Relaxed crystal structures

CuMg28MnO32 (P4/mmm), relaxed in r2SCAN+U:
{"group": "P4/mmm", "cell": {"a": 8.384, "c": 8.401}, "sites": [["Cu", "1a", 0, 0, 0], ["Mn", "1c", 0.5, 0.5, 0], ["Mg", "1b", 0, 0, 0.5], ["Mg", "1d", 0.5, 0.5, 0.5], ["Mg", "2e", 0, 0.5, 0.5], ["Mg", "4j", 0.2498, 0.2498, 0], ["Mg", "4k", 0.2503, 0.2503, 0.5], ["Mg", "8s", 0.255, 0, 0.2479], ["Mg", "8t", 0.2423, 0.5, 0.246], ["O", "2g", 0, 0, 0.249], ["O", "2h", 0.5, 0.5, 0.2344], ["O", "4i", 0, 0.5, 0.2605], ["O", "4l", 0.2242, 0, 0], ["O", "4m", 0.2476, 0, 0.5], ["O", "4n", 0.2733, 0.5, 0], ["O", "4o", 0.2546, 0.5, 0.5], ["O", "8r", 0.2501, 0.2501, 0.2471]]}

CuMg20MnO24 (P2/m), relaxed in r2SCAN+U:
{"group": "P2/m", "cell": {"a": 8.37, "b": 8.377, "c": 6.642, "beta": 108.39}, "sites": [["Cu", "1a", 0, 0, 0], ["Mn", "1e", 0.5, 0.5, 0], ["Mg", "4o", 0.2498, 0.2498, 0.0004], ["Mg", "2m", 0.3379, 0, 0.3298], ["Mg", "2m", 0.8265, 0, 0.3267], ["Mg", "4o", 0.0835, 0.255, 0.3326], ["Mg", "2n", 0.3236, 0.5, 0.3252], ["Mg", "2n", 0.8405, 0.5, 0.3266], ["Mg", "4o", 0.5826, 0.2425, 0.3293], ["O", "2m", 0.225, 0, 0.0022], ["O", "2i", 0, 0.2244, 0], ["O", "2n", 0.2726, 0.5, -0.0014], ["O", "2j", 0.5, 0.2733, 0], ["O", "2m", 0.0822, 0, 0.3333], ["O", "2n", 0.5761, 0.5, 0.313], ["O", "2m", 0.5885, 0, 0.3475], ["O", "2n", 0.0907, 0.5, 0.3508], ["O", "4o", 0.333, 0.2525, 0.331], ["O", "4o", 0.8325, 0.2486, 0.3286]]}

Cu2Mg22MnO28 (C2/m), relaxed in r2SCAN+U:
{"group": "C2/m", "cell": {"a": 8.375, "b": 8.349, "c": 14.862, "beta": 98.19}, "sites": [["Mn", "2a", 0, 0, 0], ["Cu", "4i", 0.3565, 0, 0.4278], ["Mg", "4e", 0.25, 0.25, 0], ["Mg", "4i", 0.2935, 0, 0.1385], ["Mg", "4i", 0.7774, 0, 0.14], ["Mg", "8j", 0.0356, 0.2575, 0.1411], ["Mg", "4i", 0.0679, 0, 0.2867], ["Mg", "4i", 0.5803, 0, 0.2875], ["Mg", "8j", 0.323, 0.2556, 0.2866], ["Mg", "8j", 0.1072, 0.2429, 0.4306], ["O", "4i", 0.2264, 0, -0.0008], ["O", "4g", 0, 0.2269, 0], ["O", "4i", 0.0356, 0, 0.134], ["O", "4i", 0.5363, 0, 0.1497], ["O", "8j", 0.2856, 0.2483, 0.1411], ["O", "4i", 0.3224, 0, 0.2858], ["O", "4i", 0.824, 0, 0.2788], ["O", "8j", 0.073, 0.2485, 0.2869], ["O", "4i", 0.1353, 0, 0.4249], ["O", "4i", 0.5819, 0, 0.4286], ["O", "8j", 0.3572, 0.2255, 0.4292]]}

CuMg8Mn7O24 (P-1), relaxed in r2SCAN+U:
{"group": "P-1", "cell": {"a": 9.925, "b": 9.889, "c": 9.585, "alpha": 105.15, "beta": 74.62, "gamma": 120.21}, "sites": [["Cu", "2i", 0.2902, 0.2118, 0.2628], ["Mn", "2i", 0.7901, 0.2099, 0.2626], ["Mn", "2i", 0.2896, 0.7105, 0.2615], ["Mn", "2i", 0.7894, 0.7106, 0.2639], ["Mn", "2i", 0.9615, 0.0402, 0.2342], ["Mn", "2i", 0.4619, 0.0408, 0.2394], ["Mn", "2i", 0.9602, 0.5396, 0.2373], ["Mn", "2i", 0.4601, 0.5397, 0.2366], ["Mg", "2i", 0.1599, 0.3412, 0.0379], ["Mg", "2i", 0.6601, 0.3375, 0.0399], ["Mg", "2i", 0.1594, 0.8406, 0.0399], ["Mg", "2i", 0.6613, 0.8389, 0.0367], ["Mg", "2i", 0.0883, 0.4095, 0.4605], ["Mg", "2i", 0.5906, 0.4113, 0.4599], ["Mg", "2i", 0.0914, 0.9111, 0.4605], ["Mg", "2i", 0.5893, 0.9083, 0.4605], ["O", "2i", 0.0956, 0.0718, 0.3639], ["O", "2i", 0.5976, 0.0707, 0.3658], ["O", "2i", 0.0959, 0.5728, 0.366], ["O", "2i", 0.5946, 0.5729, 0.3671], ["O", "2i", 0.9273, 0.207, 0.3652], ["O", "2i", 0.4348, 0.2055, 0.3699], ["O", "2i", 0.9267, 0.7073, 0.3671], ["O", "2i", 0.4249, 0.7049, 0.3655], ["O", "2i", 0.795, 0.9044, 0.3675], ["O", "2i", 0.2934, 0.9025, 0.3671], ["O", "2i", 0.7937, 0.4039, 0.3675], ["O", "2i", 0.2915, 0.403, 0.3642], ["O", "2i", 0.1465, 0.1714, 0.1245], ["O", "2i", 0.6549, 0.1756, 0.1324], ["O", "2i", 0.1541, 0.6777, 0.133], ["O", "2i", 0.6537, 0.6775, 0.1345], ["O", "2i", 0.8221, 0.0427, 0.1332], ["O", "2i", 0.324, 0.0453, 0.1356], ["O", "2i", 0.8219, 0.5421, 0.1345], ["O", "2i", 0.3247, 0.5435, 0.1309], ["O", "2i", 0.9562, 0.8452, 0.1333], ["O", "2i", 0.4571, 0.8464, 0.1321], ["O", "2i", 0.9568, 0.3471, 0.1327], ["O", "2i", 0.4561, 0.3465, 0.1326]]}

Mg13Mn17O48 (P-1), relaxed in r2SCAN+U:
{"group": "P-1", "cell": {"a": 10.042, "b": 17.302, "c": 8.152, "alpha": 44.94, "beta": 66.71, "gamma": 89.99}, "sites": [["Mg", "1a", 0, 0, 0], ["Mn", "1e", 0.5, 0.5, 0], ["Mn", "2i", -0.0005, 0.3332, 0.0028], ["Mn", "2i", 0.5008, 0.1685, -0.0013], ["Mn", "2i", 0.255, 0.0867, -0.0095], ["Mn", "2i", 0.2508, 0.2504, 0.0002], ["Mn", "2i", 0.2498, 0.4162, 0.0018], ["Mn", "2i", 0.2499, 0.5833, -0.0009], ["Mn", "2i", 0.2503, 0.7501, -0.0013], ["Mn", "2i", 0.2541, 0.9194, -0.0083], ["Mg", "2i", 0.8814, 0.0489, 0.3607], ["Mg", "2i", 0.8835, 0.3813, 0.3568], ["Mg", "2i", 0.8827, 0.7123, 0.3552], ["Mg", "2i", 0.3848, 0.8823, 0.3528], ["Mg", "2i", 0.3867, 0.2161, 0.3534], ["Mg", "2i", 0.3834, 0.5478, 0.3549], ["O", "2i", 0.2654, 0.096, 0.2159], ["O", "2i", 0.2627, 0.4269, 0.2198], ["O", "2i", 0.2636, 0.7593, 0.2176], ["O", "2i", 0.7439, 0.9232, 0.2301], ["O", "2i", 0.7623, 0.2602, 0.2215], ["O", "2i", 0.7631, 0.5934, 0.2178], ["O", "2i", 0.0328, 0.0191, 0.1959], ["O", "2i", 0.0322, 0.8501, 0.1975], ["O", "2i", 0.0251, 0.1887, 0.2041], ["O", "2i", 0.0242, 0.3421, 0.2072], ["O", "2i", 0.0244, 0.5218, 0.2013], ["O", "2i", 0.0248, 0.6765, 0.1993], ["O", "2i", 0.5219, 0.0226, 0.2023], ["O", "2i", 0.5254, 0.1772, 0.2025], ["O", "2i", 0.5255, 0.3557, 0.2028], ["O", "2i", 0.5251, 0.5104, 0.2013], ["O", "2i", 0.5242, 0.6866, 0.2038], ["O", "2i", 0.521, 0.8413, 0.2051], ["O", "2i", 0.7486, 0.0962, 0.214], ["O", "2i", 0.7531, 0.4317, 0.2064], ["O", "2i", 0.7476, 0.7604, 0.2143], ["O", "2i", 0.2517, 0.9315, 0.2065], ["O", "2i", 0.2519, 0.2634, 0.2106], ["O", "2i", 0.2521, 0.5972, 0.2066]]}

Mg2Mn3O8 (R-3m), relaxed in r2SCAN+U:
{"group": "R-3m", "cell": {"a": 5.766, "c": 14.333}, "sites": [["Mn", "9e", 0.5, 0, 0], ["Mg", "6c", 0, 0, 0.1179], ["O", "6c", 0, 0, 0.2601], ["O", "18h", 0.1795, -0.1795, 0.0682]]}

Mg13Mn14O42 (R-3), relaxed in r2SCAN+U:
{"group": "R-3", "cell": {"a": 13.043, "c": 13.826}, "sites": [["Mg", "3a", 0, 0, 0], ["Mg", "18f", 0.2852, 0.8573, 0.1407], ["Mg", "18f", 0.713, 0.1522, 0.1452], ["Mn", "6c", 0, 0, 0.3389], ["Mn", "18f", 0.2846, 0.8567, 0.3399], ["Mn", "18f", 0.713, 0.1389, 0.343], ["O", "18f", 0.9027, 0.0345, 0.2624], ["O", "18f", 0.1903, 0.8923, 0.255], ["O", "18f", 0.4778, 0.7499, 0.2554], ["O", "18f", 0.7664, 0.6106, 0.256], ["O", "18f", 0.0497, 0.4617, 0.2529], ["O", "18f", 0.3345, 0.3212, 0.257], ["O", "18f", 0.6206, 0.179, 0.2605]]}

Mg2Mn3O8 (R-3m), relaxed in r2SCAN:
{"group": "R-3m", "cell": {"a": 5.756, "c": 14.672}, "sites": [["Mn", "9e", 0.5, 0, 0], ["Mg", "3a", 0, 0, 0], ["Mg", "3b", 0, 0, 0.5], ["O", "6c", 0, 0, 0.2671], ["O", "18h", 0.1793, -0.1793, 0.0691]]}

Mg13Mn17O48 (P-1), relaxed in r2SCAN+U:
{"group": "P-1", "cell": {"a": 9.826, "b": 16.983, "c": 8, "alpha": 45.96, "beta": 113.57, "gamma": 89.96}, "sites": [["Mg", "1a", 0, 0, 0], ["Mn", "1e", 0.5, 0.5, 0], ["Mn", "2i", -0.001, 0.3342, -0.001], ["Mn", "2i", 0.5014, 0.1667, 0.0049], ["Mn", "2i", 0.2534, 0.083, 0.0007], ["Mn", "2i", 0.2487, 0.2509, -0.0014], ["Mn", "2i", 0.2476, 0.4182, -0.003], ["Mn", "2i", 0.2504, 0.5826, 0.0022], ["Mn", "2i", 0.249, 0.7508, -0.0025], ["Mn", "2i", 0.2529, 0.916, 0.0063], ["Mg", "2i", 0.1485, 0.0201, 0.4536], ["Mg", "2i", 0.1479, 0.3525, 0.4459], ["Mg", "2i", 0.15, 0.6861, 0.4458], ["Mg", "2i", 0.6513, 0.8517, 0.4469], ["Mg", "2i", 0.6361, 0.1958, 0.4299], ["Mg", "2i", 0.6475, 0.5184, 0.4457], ["O", "2i", 0.4008, 0.1022, 0.205], ["O", "2i", 0.3996, 0.4327, 0.2041], ["O", "2i", 0.4015, 0.7651, 0.2015], ["O", "2i", 0.8843, 0.9325, 0.2046], ["O", "2i", 0.8996, 0.2675, 0.2033], ["O", "2i", 0.902, 0.5987, 0.206], ["O", "2i", 0.1645, 0.0172, 0.2131], ["O", "2i", 0.1785, 0.843, 0.24], ["O", "2i", 0.161, 0.1844, 0.2222], ["O", "2i", 0.1616, 0.3377, 0.2215], ["O", "2i", 0.164, 0.5154, 0.2259], ["O", "2i", 0.1637, 0.6704, 0.2216], ["O", "2i", 0.6596, 0.0175, 0.2224], ["O", "2i", 0.6665, 0.1688, 0.2332], ["O", "2i", 0.661, 0.3519, 0.2168], ["O", "2i", 0.6642, 0.5023, 0.2246], ["O", "2i", 0.6632, 0.682, 0.2219], ["O", "2i", 0.6596, 0.8362, 0.2196], ["O", "2i", 0.8935, 0.0929, 0.2216], ["O", "2i", 0.8947, 0.4256, 0.2249], ["O", "2i", 0.894, 0.7596, 0.2244], ["O", "2i", 0.3983, 0.9255, 0.2325], ["O", "2i", 0.3902, 0.2622, 0.2202], ["O", "2i", 0.394, 0.5934, 0.2231]]}

Mg13Mn17O48 (P-1), relaxed in r2SCAN+U:
{"group": "P-1", "cell": {"a": 5.666, "b": 9.772, "c": 14.394, "alpha": 89.86, "beta": 89.7, "gamma": 89.5}, "sites": [["Mg", "1a", 0, 0, 0], ["Mn", "1c", 0, 0.5, 0], ["Mn", "1d", 0.5, 0, 0], ["Mn", "1e", 0.5, 0.5, 0], ["Mn", "2i", 0.2589, 0.2478, 0.0005], ["Mn", "2i", 0.0043, 0.3344, 0.3343], ["Mn", "2i", 0.5027, 0.8342, 0.3342], ["Mn", "2i", 0.5046, 0.335, 0.3342], ["Mn", "2i", 0.0025, 0.8339, 0.3343], ["Mn", "2i", 0.253, 0.5843, 0.3336], ["Mn", "2i", 0.7545, 0.0842, 0.3349], ["Mg", "2i", 0.758, 0.2517, 0.1519], ["Mg", "2i", 0.2498, 0.7513, 0.1506], ["Mg", "2i", 0.7529, 0.5857, 0.1841], ["Mg", "2i", 0.2635, 0.0859, 0.1887], ["Mg", "2i", 0.7499, 0.5831, 0.4823], ["Mg", "2i", 0.2505, 0.0837, 0.4823], ["O", "2i", 0.0401, 0.1682, 0.0794], ["O", "2i", 0.7519, 0.4296, 0.0752], ["O", "2i", 0.4969, 0.1624, 0.0737], ["O", "2i", 0.5149, 0.659, 0.0748], ["O", "2i", 0.2638, 0.9366, 0.08], ["O", "2i", 0.9787, 0.6626, 0.0734], ["O", "2i", 0.2513, 0.4193, 0.0678], ["O", "2i", 0.7317, 0.9079, 0.0695], ["O", "2i", 0.0219, 0.4949, 0.4081], ["O", "2i", 0.7523, 0.7628, 0.4083], ["O", "2i", 0.4825, 0.4945, 0.4083], ["O", "2i", 0.5212, 0.9947, 0.4084], ["O", "2i", 0.2544, 0.2636, 0.4082], ["O", "2i", 0.9822, 0.9934, 0.4092], ["O", "2i", 0.2526, 0.7502, 0.4017], ["O", "2i", 0.754, 0.2516, 0.4021], ["O", "2i", 0.9865, 0.1729, 0.2614], ["O", "2i", 0.252, 0.9053, 0.2613], ["O", "2i", 0.5269, 0.1752, 0.2597], ["O", "2i", 0.484, 0.6743, 0.2595], ["O", "2i", 0.755, 0.4056, 0.2598], ["O", "2i", 0.023, 0.6744, 0.2588], ["O", "2i", 0.7535, 0.9181, 0.267], ["O", "2i", 0.2545, 0.4174, 0.2663]]}
